Relaxed structures from a DFT study of interstitial B at the Σ3 (112)[1-10] symmetric tilt grain boundary in L12 Al3Sc

They can include metastable forms and reference structures, such as a clean host or a free molecule. Learned potentials proposed many of the starting structures, and made any amorphous part.

A periodic cell (Al180BSc60), relaxed in r2SCAN with the first 40 atoms held:
241
Lattice="11.5587 7.0782 0 -11.5587 7.0782 0 0 0 25.6101" pbc="T T T"
Sc 0 2.244 0.125
Sc 0 9.322 0.125
Al -7.167 4.613 0.354
Al -4.392 4.613 0.354
Al 4.392 4.613 0.354
Al 7.167 4.613 0.354
Al -1.486 4.699 0.416
Al 1.485 4.699 0.416
Al -1.486 11.777 0.416
Al 1.485 11.777 0.416
Sc -2.957 2.21 0.86
Sc 2.957 2.21 0.86
Al -5.78 9.195 0.866
Al 5.779 9.195 0.866
Sc -2.957 9.288 0.86
Sc 2.957 9.288 0.86
Al -10.169 7.025 1.826
Al -1.39 7.025 1.826
Al 1.39 7.025 1.826
Al 10.169 7.025 1.826
Al -7.186 6.944 1.862
Al -4.374 6.944 1.862
Al 4.373 6.943 1.862
Al 7.185 6.943 1.862
Al -5.78 4.835 23.697
Sc -2.883 4.805 23.654
Sc 2.883 4.805 23.654
Al 5.779 4.835 23.697
Sc -2.883 11.883 23.654
Sc 2.883 11.883 23.654
Al 0 4.733 23.753
Al 0 11.811 23.753
Al -9.997 7.127 24.718
Al -1.562 7.127 24.718
Al 1.562 7.127 24.718
Al 9.997 7.127 24.718
Al -7.208 7.172 24.718
Al -4.351 7.172 24.718
Al 4.351 7.172 24.718
Al 7.208 7.172 24.718
Al -2.899 4.565 2.738
Al 2.903 4.565 2.741
Al -2.9 11.644 2.743
Al 2.9 11.644 2.742
Sc -5.781 4.557 2.772
Sc 0.004 4.609 2.773
Sc 5.779 4.557 2.776
Sc 0.001 11.69 2.777
Al -1.421 2.212 3.405
Al 1.425 2.215 3.41
Al -1.423 9.293 3.408
Al 1.423 9.295 3.409
Al -7.221 9.272 3.469
Al -4.335 9.275 3.471
Al 4.337 9.272 3.469
Al 7.224 9.271 3.467
Al -5.78 6.955 4.346
Al 0.005 6.976 4.341
Al 0 14.051 4.349
Sc -8.677 6.956 4.354
Sc -2.881 6.958 4.352
Sc 2.888 6.957 4.352
Al 5.78 6.952 4.353
Sc 8.676 6.955 4.354
Al -7.227 4.597 5.221
Al -4.332 4.597 5.209
Al -1.439 4.605 5.202
Al 1.451 4.608 5.214
Al 4.336 4.599 5.226
Al 7.228 4.598 5.225
Al -1.444 11.687 5.221
Al 1.445 11.688 5.221
Al -2.878 2.233 5.973
Sc 0.002 2.241 5.971
Al 2.883 2.241 5.987
Sc -5.78 9.303 5.996
Al -2.881 9.32 5.986
Sc 0.002 9.323 5.973
Al 2.885 9.32 5.986
Sc 5.784 9.3 5.994
Al -7.233 6.939 6.85
Al -4.326 6.937 6.837
Al -1.434 6.952 6.848
Al 4.333 6.941 6.857
Al 7.234 6.932 6.857
Al 10.119 6.946 6.868
Al -10.122 6.95 6.868
Al 1.45 6.955 6.855
Al -5.776 4.572 7.728
Sc -2.881 4.57 7.699
Al 0.009 4.596 7.729
Al -0.005 11.675 7.748
Sc 2.901 4.593 7.758
Al 5.785 4.572 7.754
Sc -2.894 11.664 7.764
Sc 2.892 11.672 7.762
Al -1.426 2.218 8.47
Al 1.434 2.227 8.479
Al -7.231 9.283 8.473
Al -4.327 9.277 8.47
Al -1.435 9.307 8.477
Al 1.435 9.308 8.478
Al 4.337 9.284 8.47
Al 7.235 9.275 8.463
Sc -5.779 6.931 9.312
Al -2.896 6.905 9.296
Sc 5.788 6.932 9.337
Al -8.663 6.943 9.38
Al 2.913 6.943 9.373
Al 8.658 6.922 9.39
Sc 0.009 6.965 9.371
Sc -0.008 14.035 9.406
Al -4.348 4.593 10.329
Al -1.475 4.643 10.316
Al 1.5 4.676 10.345
Al -1.51 11.724 10.381
Al 1.486 11.752 10.374
Al -7.195 4.649 10.469
Al 4.377 4.643 10.473
Al 7.215 4.62 10.504
Sc -2.878 2.247 10.844
Sc 2.878 2.263 10.857
Sc -2.894 9.227 10.882
Al -5.788 9.298 10.899
Sc 2.891 9.336 10.851
Al 5.789 9.307 10.894
Al 0.002 2.32 10.951
Al 0.002 9.391 10.956
Al -4.483 6.819 11.796
Al -1.413 6.931 11.791
Al -10.023 7.01 11.918
Al -7.251 6.978 11.917
Al 1.574 7.013 11.91
Al 4.365 6.969 11.92
Al 7.208 6.966 11.922
Al 9.998 7.002 11.919
Sc 0.041 4.78 12.909
Sc -0.016 11.873 12.93
B -2.973 7.664 13.023
Al -1.49 2.377 13.221
Al 1.492 2.352 13.23
Al 1.494 9.428 13.223
Al -7.143 9.513 13.166
Al -4.361 9.503 13.196
Al 4.406 9.546 13.159
Al 7.179 9.565 13.159
Al -1.537 9.433 13.26
Sc -2.95 4.967 13.61
Sc 2.972 4.85 13.669
Al -5.78 4.97 13.698
Al 5.787 4.98 13.681
Sc 2.945 11.933 13.676
Sc -2.963 11.956 13.698
Al -10.176 7.121 14.637
Al 1.347 7.114 14.617
Al 10.169 7.136 14.635
Al -7.167 7.216 14.669
Al -1.446 7.183 14.658
Al 4.373 7.221 14.668
Al 7.19 7.235 14.669
Al -4.342 7.259 14.721
Al -2.899 2.546 15.551
Sc -0.001 2.468 15.59
Al 2.904 2.513 15.556
Sc 0 9.548 15.6
Sc -5.777 9.614 15.608
Al -2.904 9.611 15.618
Al 2.904 9.594 15.555
Sc 5.785 9.611 15.591
Al -1.426 4.893 16.194
Al 1.423 4.863 16.215
Al -1.422 11.948 16.239
Al 1.427 11.942 16.233
Al -7.216 4.89 16.283
Al -4.32 4.908 16.272
Al 4.332 4.892 16.286
Al 7.221 4.898 16.298
Al 0 0.107 17.164
Sc -8.671 7.203 17.167
Al -5.779 7.225 17.2
Sc -2.882 7.217 17.241
Al -0.003 7.2 17.19
Sc 2.874 7.204 17.161
Al 5.777 7.213 17.165
Sc 8.674 7.213 17.168
Al -1.446 2.47 18.032
Al 1.442 2.468 18.033
Al -7.233 9.563 18.048
Al 1.449 9.551 18.04
Al 4.334 9.558 18.037
Al 7.226 9.561 18.041
Al -4.34 9.569 18.068
Al -1.438 9.557 18.056
Al -2.882 4.833 18.806
Sc -0.005 4.836 18.777
Al 2.876 4.839 18.797
Sc -5.774 4.858 18.808
Sc 5.772 4.862 18.814
Al -2.882 11.922 18.806
Sc 0.005 11.916 18.796
Al 2.885 11.916 18.801
Al -10.118 7.202 19.68
Al -7.234 7.216 19.676
Al -4.329 7.217 19.694
Al -1.437 7.203 19.703
Al 1.439 7.203 19.683
Al 4.322 7.217 19.669
Al 7.231 7.218 19.672
Al 10.118 7.205 19.681
Sc -2.894 2.48 20.577
Al -0.002 2.472 20.559
Sc 2.887 2.482 20.579
Al -5.784 9.578 20.571
Sc -2.894 9.561 20.592
Al 0.003 9.55 20.566
Sc 2.897 9.559 20.579
Al 5.779 9.578 20.564
Al -1.431 4.844 21.289
Al 1.43 4.848 21.284
Al -7.227 4.869 21.281
Al -4.33 4.869 21.282
Al 4.327 4.872 21.28
Al 7.227 4.874 21.281
Al -1.432 11.926 21.29
Al 1.433 11.924 21.287
Sc 5.777 7.215 22.146
Sc 0.001 0.106 22.216
Al -8.656 7.209 22.195
Sc -5.781 7.215 22.152
Al -2.904 7.21 22.203
Sc 0 7.183 22.222
Al 2.901 7.209 22.194
Al 8.654 7.21 22.194
Al -1.497 2.385 23.186
Al 1.492 2.386 23.185
Al -1.497 9.464 23.192
Al 1.496 9.463 23.187
Al -7.202 9.497 23.299
Al -4.361 9.499 23.304
Al 4.359 9.497 23.3
Al 7.199 9.498 23.296

A periodic cell (Al180BSc60), relaxed in r2SCAN with the first 40 atoms held:
241
Lattice="11.5587 7.0782 0 -11.5587 7.0782 0 0 0 25.6101" pbc="T T T"
Sc 0 2.244 0.125
Sc 0 9.322 0.125
Al -7.167 4.613 0.354
Al -4.392 4.613 0.354
Al 4.392 4.613 0.354
Al 7.167 4.613 0.354
Al -1.486 4.699 0.416
Al 1.485 4.699 0.416
Al -1.486 11.777 0.416
Al 1.485 11.777 0.416
Sc -2.957 2.21 0.86
Sc 2.957 2.21 0.86
Al -5.78 9.195 0.866
Al 5.779 9.195 0.866
Sc -2.957 9.288 0.86
Sc 2.957 9.288 0.86
Al -10.169 7.025 1.826
Al -1.39 7.025 1.826
Al 1.39 7.025 1.826
Al 10.169 7.025 1.826
Al -7.186 6.944 1.862
Al -4.374 6.944 1.862
Al 4.373 6.943 1.862
Al 7.185 6.943 1.862
Al -5.78 4.835 23.697
Sc -2.883 4.805 23.654
Sc 2.883 4.805 23.654
Al 5.779 4.835 23.697
Sc -2.883 11.883 23.654
Sc 2.883 11.883 23.654
Al 0 4.733 23.753
Al 0 11.811 23.753
Al -9.997 7.127 24.718
Al -1.562 7.127 24.718
Al 1.562 7.127 24.718
Al 9.997 7.127 24.718
Al -7.208 7.172 24.718
Al -4.351 7.172 24.718
Al 4.351 7.172 24.718
Al 7.208 7.172 24.718
Al -2.899 4.57 2.743
Al 2.902 4.57 2.743
Al -2.9 11.65 2.744
Al 2.901 11.647 2.743
Sc -5.779 4.56 2.774
Sc 0.002 4.615 2.776
Sc 5.78 4.564 2.782
Sc 0.001 11.693 2.777
Al -1.421 2.218 3.409
Al 1.425 2.221 3.411
Al -1.423 9.297 3.41
Al 1.422 9.298 3.41
Al -7.222 9.278 3.469
Al -4.335 9.279 3.47
Al 4.337 9.275 3.468
Al 7.224 9.277 3.47
Al -5.778 6.959 4.35
Al 0.002 6.981 4.348
Al 0.002 14.058 4.35
Sc -8.674 6.962 4.353
Sc -2.882 6.964 4.354
Sc 2.885 6.963 4.354
Al 5.78 6.963 4.358
Sc 8.676 6.964 4.356
Al -7.222 4.608 5.223
Al -4.331 4.609 5.221
Al -1.439 4.619 5.219
Al 1.448 4.617 5.221
Al 4.333 4.609 5.229
Al 7.231 4.609 5.229
Al -1.445 11.697 5.222
Al 1.443 11.695 5.218
Al -2.881 2.248 5.984
Sc 0.001 2.253 5.978
Al 2.886 2.25 5.989
Sc -5.777 9.31 5.998
Al -2.882 9.328 5.988
Sc 0.001 9.332 5.978
Al 2.885 9.328 5.984
Sc 5.781 9.314 5.992
Al -7.23 6.947 6.851
Al -4.326 6.946 6.851
Al -10.114 6.961 6.862
Al -1.44 6.963 6.863
Al 1.44 6.962 6.864
Al 4.336 6.956 6.857
Al 7.224 6.955 6.858
Al 10.123 6.963 6.865
Al -5.776 4.58 7.741
Al 0.005 4.613 7.744
Al 5.78 4.587 7.74
Al 0 11.692 7.744
Sc -2.885 4.606 7.751
Sc 2.905 4.611 7.77
Sc -2.902 11.689 7.77
Sc 2.891 11.684 7.751
Al -1.427 2.238 8.476
Al 1.443 2.241 8.477
Al -7.215 9.286 8.474
Al -4.342 9.288 8.477
Al -1.438 9.321 8.477
Al 1.431 9.319 8.477
Al 4.329 9.295 8.458
Al 7.233 9.295 8.459
Sc -5.778 6.925 9.322
Al -8.649 6.946 9.37
Al -2.905 6.947 9.371
Sc 5.781 6.929 9.393
Sc -0.015 6.973 9.397
Al 2.878 6.966 9.361
Al 8.685 6.964 9.361
Sc 0.02 14.051 9.397
Al 4.325 4.599 10.403
Al 7.241 4.599 10.41
Al -1.491 4.681 10.365
Al 1.497 4.693 10.382
Al -1.489 11.769 10.38
Al 1.497 11.76 10.364
Al -7.203 4.66 10.452
Al -4.348 4.66 10.454
Sc -2.888 2.265 10.844
Sc 2.893 9.344 10.844
Sc 2.88 2.248 10.852
Al 0.001 2.337 10.946
Al -5.778 9.256 10.906
Sc -2.876 9.327 10.852
Al 0.003 9.419 10.946
Al 5.783 9.405 10.861
B 5.78 5.661 11.601
Al -9.987 7.008 11.916
Al -7.207 6.958 11.917
Al -4.347 6.957 11.917
Al -1.566 7.008 11.916
Al 1.518 7.024 11.905
Al 10.046 7.02 11.905
Al 4.234 7.083 11.948
Al 7.329 7.081 11.946
Sc -0.001 4.818 12.93
Sc 0.01 11.893 12.928
Al -1.489 2.368 13.222
Al 1.482 2.359 13.226
Al -1.476 9.437 13.225
Al 1.496 9.445 13.223
Al -7.185 9.501 13.168
Al -4.369 9.504 13.168
Al 4.397 9.545 13.173
Al 7.168 9.54 13.174
Sc 2.958 4.854 13.648
Sc -2.951 11.933 13.647
Sc -2.959 4.857 13.678
Al 5.783 4.948 13.7
Al -5.778 4.965 13.683
Sc 2.962 11.935 13.679
Al -10.167 7.119 14.637
Al -1.386 7.122 14.636
Al 1.392 7.121 14.633
Al 10.172 7.123 14.633
Al -7.188 7.21 14.678
Al -4.366 7.21 14.678
Al 4.362 7.21 14.706
Al 7.203 7.208 14.706
Al -2.899 2.499 15.56
Sc -0.001 2.458 15.588
Al 2.896 2.501 15.555
Sc 0.004 9.537 15.587
Sc -5.778 9.606 15.575
Al -2.893 9.579 15.554
Al 2.902 9.576 15.561
Sc 5.782 9.6 15.591
Al -1.422 4.853 16.223
Al 1.421 4.856 16.215
Al -1.418 11.934 16.215
Al 1.426 11.932 16.223
Al -7.225 4.873 16.29
Al -4.331 4.874 16.289
Al 4.318 4.872 16.285
Al 7.244 4.873 16.284
Al 0.002 0.093 17.16
Sc -8.675 7.186 17.172
Al -5.778 7.199 17.161
Sc -2.881 7.188 17.17
Al 0 7.171 17.16
Sc 2.88 7.189 17.18
Al 5.781 7.2 17.171
Sc 8.681 7.19 17.18
Al -1.443 2.457 18.033
Al 1.446 2.456 18.031
Al -7.226 9.545 18.034
Al -4.332 9.545 18.035
Al -1.445 9.535 18.029
Al 1.443 9.534 18.033
Al 4.333 9.547 18.042
Al 7.226 9.546 18.043
Sc -5.779 4.846 18.808
Al -2.88 4.825 18.8
Sc 0.001 4.82 18.786
Al 2.881 4.822 18.797
Sc 5.78 4.84 18.805
Al -2.88 11.9 18.797
Sc 0.002 11.898 18.786
Al 2.882 11.904 18.799
Al -10.119 7.19 19.68
Al -7.23 7.206 19.669
Al -4.326 7.206 19.669
Al -1.439 7.19 19.678
Al 1.439 7.189 19.68
Al 4.327 7.203 19.671
Al 7.232 7.204 19.671
Al 10.121 7.19 19.68
Sc -2.893 2.471 20.575
Al 0 2.462 20.559
Sc 2.893 2.47 20.572
Sc -2.893 9.548 20.571
Al 0 9.54 20.559
Sc 2.892 9.548 20.575
Al -5.779 9.568 20.559
Al 5.78 9.569 20.561
Al -1.432 4.836 21.287
Al 1.432 4.835 21.286
Al -7.229 4.861 21.28
Al -4.329 4.861 21.279
Al 4.33 4.859 21.279
Al 7.23 4.859 21.278
Al -1.432 11.912 21.287
Al 1.432 11.915 21.286
Sc -5.778 7.21 22.143
Sc 5.78 7.209 22.141
Sc 0 0.098 22.214
Al -8.656 7.204 22.193
Al -2.902 7.204 22.192
Sc 0.001 7.176 22.214
Al 2.904 7.204 22.194
Al 8.655 7.204 22.194
Al -1.494 2.384 23.182
Al 1.494 2.384 23.183
Al -1.495 9.463 23.181
Al 1.494 9.462 23.182
Al -7.2 9.495 23.292
Al -4.36 9.497 23.291
Al 4.359 9.495 23.293
Al 7.198 9.496 23.292

A periodic cell (Al180BSc60), relaxed in r2SCAN with the first 40 atoms held:
241
Lattice="11.5587 7.0782 0 -11.5587 7.0782 0 0 0 25.6101" pbc="T T T"
Sc 0 2.244 0.125
Sc 0 9.322 0.125
Al -7.167 4.613 0.354
Al -4.392 4.613 0.354
Al 4.392 4.613 0.354
Al 7.167 4.613 0.354
Al -1.486 4.699 0.416
Al 1.485 4.699 0.416
Al -1.486 11.777 0.416
Al 1.485 11.777 0.416
Sc -2.957 2.21 0.86
Sc 2.957 2.21 0.86
Al -5.78 9.195 0.866
Al 5.779 9.195 0.866
Sc -2.957 9.288 0.86
Sc 2.957 9.288 0.86
Al -10.169 7.025 1.826
Al -1.39 7.025 1.826
Al 1.39 7.025 1.826
Al 10.169 7.025 1.826
Al -7.186 6.944 1.862
Al -4.374 6.944 1.862
Al 4.373 6.943 1.862
Al 7.185 6.943 1.862
Al -5.78 4.835 23.697
Sc -2.883 4.805 23.654
Sc 2.883 4.805 23.654
Al 5.779 4.835 23.697
Sc -2.883 11.883 23.654
Sc 2.883 11.883 23.654
Al 0 4.733 23.753
Al 0 11.811 23.753
Al -9.997 7.127 24.718
Al -1.562 7.127 24.718
Al 1.562 7.127 24.718
Al 9.997 7.127 24.718
Al -7.208 7.172 24.718
Al -4.351 7.172 24.718
Al 4.351 7.172 24.718
Al 7.208 7.172 24.718
Al -2.9 4.573 2.742
Al 2.901 4.574 2.742
Al -2.898 11.653 2.742
Al 2.902 11.65 2.742
Sc -5.779 4.562 2.774
Sc 0 4.618 2.778
Sc 5.781 4.565 2.776
Sc 0.003 11.697 2.778
Al -1.423 2.222 3.404
Al 1.42 2.223 3.404
Al -1.419 9.3 3.403
Al 1.424 9.302 3.406
Al -7.222 9.28 3.463
Al -4.334 9.282 3.463
Al 4.337 9.28 3.468
Al 7.223 9.28 3.469
Sc -8.675 6.967 4.348
Al -5.778 6.961 4.346
Sc -2.882 6.968 4.349
Al 0.001 6.985 4.348
Al 0.002 14.064 4.348
Sc 2.883 6.969 4.354
Al 5.781 6.965 4.353
Sc 8.678 6.971 4.355
Al -7.223 4.614 5.225
Al -4.332 4.614 5.223
Al -1.446 4.627 5.221
Al 1.443 4.625 5.218
Al 4.335 4.617 5.222
Al 7.228 4.618 5.22
Al -1.439 11.705 5.219
Al 1.45 11.704 5.22
Al -2.883 2.257 5.986
Sc -0.007 2.262 5.969
Al 2.879 2.256 5.976
Sc -5.777 9.318 5.978
Al -2.876 9.334 5.975
Sc 0.008 9.34 5.968
Al 2.886 9.338 5.985
Sc 5.781 9.318 5.995
Al -7.227 6.954 6.839
Al -4.329 6.954 6.84
Al -10.116 6.971 6.863
Al -1.438 6.971 6.863
Al 1.437 6.97 6.866
Al 4.33 6.957 6.856
Al 7.232 6.959 6.856
Al 10.125 6.972 6.867
Al -5.778 4.595 7.745
Al -0.006 4.623 7.739
Sc 2.887 4.617 7.75
Al 5.781 4.597 7.734
Al 0.009 11.704 7.739
Sc -2.899 4.615 7.765
Sc -2.884 11.694 7.75
Sc 2.903 11.693 7.763
Al -7.237 9.303 8.436
Al -4.319 9.303 8.437
Al -1.437 2.246 8.479
Al 1.418 2.255 8.461
Al -1.415 9.331 8.46
Al 1.442 9.325 8.479
Al 4.332 9.297 8.47
Al 7.229 9.298 8.472
Sc 5.78 6.946 9.34
Sc -5.778 6.963 9.3
Al -8.65 6.968 9.355
Al -2.905 6.969 9.357
Sc -0.009 6.985 9.408
Al 2.898 6.962 9.374
Al 8.663 6.963 9.375
Sc 0.012 14.064 9.409
Al -1.505 4.701 10.374
Al 1.484 4.7 10.35
Al 4.356 4.657 10.421
Al 7.207 4.657 10.426
Al -1.479 11.779 10.352
Al 1.508 11.778 10.373
Al -7.193 4.696 10.503
Al -4.362 4.696 10.511
Sc 2.866 2.284 10.808
Al -5.778 9.322 10.824
Sc -2.862 9.363 10.806
Sc -2.893 2.281 10.853
Al -0.006 2.352 10.945
Al 5.78 9.334 10.898
Al 0.009 9.429 10.944
Sc 2.896 9.359 10.853
Al -9.953 7.032 11.922
Al -1.602 7.029 11.921
Al 1.562 7.031 11.916
Al 4.341 6.972 11.912
Al 7.218 6.972 11.911
Al 9.999 7.031 11.916
Al -7.152 7.052 11.951
Al -4.404 7.055 11.95
Sc 0.002 4.826 12.912
Sc 0.004 11.905 12.913
Al -7.216 9.649 13.106
Al -4.338 9.648 13.106
Al -1.482 2.369 13.223
Al 1.489 2.373 13.218
Al -1.482 9.448 13.216
Al 1.489 9.449 13.224
Al 4.386 9.506 13.18
Al 7.176 9.507 13.179
B -5.778 8.085 13.446
Sc -2.951 4.837 13.67
Al -5.778 4.864 13.716
Sc 2.954 4.875 13.7
Al 5.782 4.989 13.719
Sc 2.953 11.914 13.674
Sc -2.951 11.954 13.696
Al -10.165 7.128 14.627
Al -1.39 7.128 14.626
Al 1.39 7.127 14.637
Al 10.172 7.129 14.638
Al -7.236 7.135 14.724
Al -4.318 7.137 14.722
Al 4.37 7.198 14.685
Al 7.192 7.198 14.685
Sc -5.777 9.524 15.542
Al -2.896 2.489 15.563
Sc -0.003 2.458 15.585
Al 2.885 2.504 15.563
Sc 0.005 9.537 15.584
Al -2.883 9.581 15.561
Al 2.898 9.567 15.564
Sc 5.781 9.553 15.606
Al -1.43 4.852 16.223
Al 1.423 4.853 16.23
Al -1.42 11.931 16.228
Al 1.432 11.931 16.224
Al -7.219 4.837 16.303
Al -4.337 4.839 16.303
Al 4.342 4.853 16.294
Al 7.219 4.855 16.292
Al 0.005 0.093 17.163
Sc -8.663 7.187 17.171
Al -5.777 7.176 17.214
Sc -2.894 7.188 17.17
Al -0.004 7.171 17.162
Sc 2.881 7.178 17.177
Al 5.781 7.177 17.179
Sc 8.678 7.179 17.177
Al -1.442 2.449 18.036
Al 1.445 2.45 18.034
Al -7.222 9.542 18.041
Al -4.337 9.542 18.042
Al -1.445 9.53 18.032
Al 1.442 9.526 18.037
Al 4.328 9.531 18.047
Al 7.23 9.532 18.048
Sc -5.779 4.822 18.831
Al -2.88 4.816 18.802
Sc 0.001 4.816 18.785
Al 2.884 4.818 18.803
Sc 5.78 4.834 18.814
Al -2.883 11.894 18.802
Sc 0 11.895 18.784
Al 2.88 11.895 18.803
Al -10.119 7.188 19.68
Al -7.23 7.2 19.674
Al -4.328 7.2 19.674
Al -1.439 7.189 19.68
Al 1.437 7.186 19.682
Al 4.326 7.195 19.676
Al 7.233 7.196 19.675
Al 10.121 7.187 19.681
Sc -2.893 2.466 20.578
Al 0.001 2.458 20.559
Sc 2.892 2.467 20.578
Sc -2.893 9.546 20.578
Al 0 9.536 20.558
Sc 2.892 9.544 20.578
Al -5.78 9.564 20.559
Al 5.779 9.561 20.571
Al -1.431 4.832 21.287
Al 1.431 4.833 21.287
Al -7.229 4.856 21.286
Al -4.328 4.856 21.285
Al 4.331 4.855 21.284
Al 7.229 4.856 21.281
Al -1.431 11.911 21.287
Al 1.431 11.912 21.287
Sc -5.779 7.208 22.143
Sc 5.78 7.206 22.148
Sc 0 0.097 22.216
Al -8.655 7.204 22.197
Al -2.904 7.204 22.196
Sc 0 7.176 22.216
Al 2.903 7.201 22.194
Al 8.656 7.202 22.194
Al -1.494 2.383 23.183
Al 1.493 2.384 23.183
Al -1.496 9.462 23.182
Al 1.493 9.461 23.183
Al -7.2 9.495 23.292
Al -4.361 9.495 23.292
Al 4.357 9.493 23.295
Al 7.2 9.495 23.295
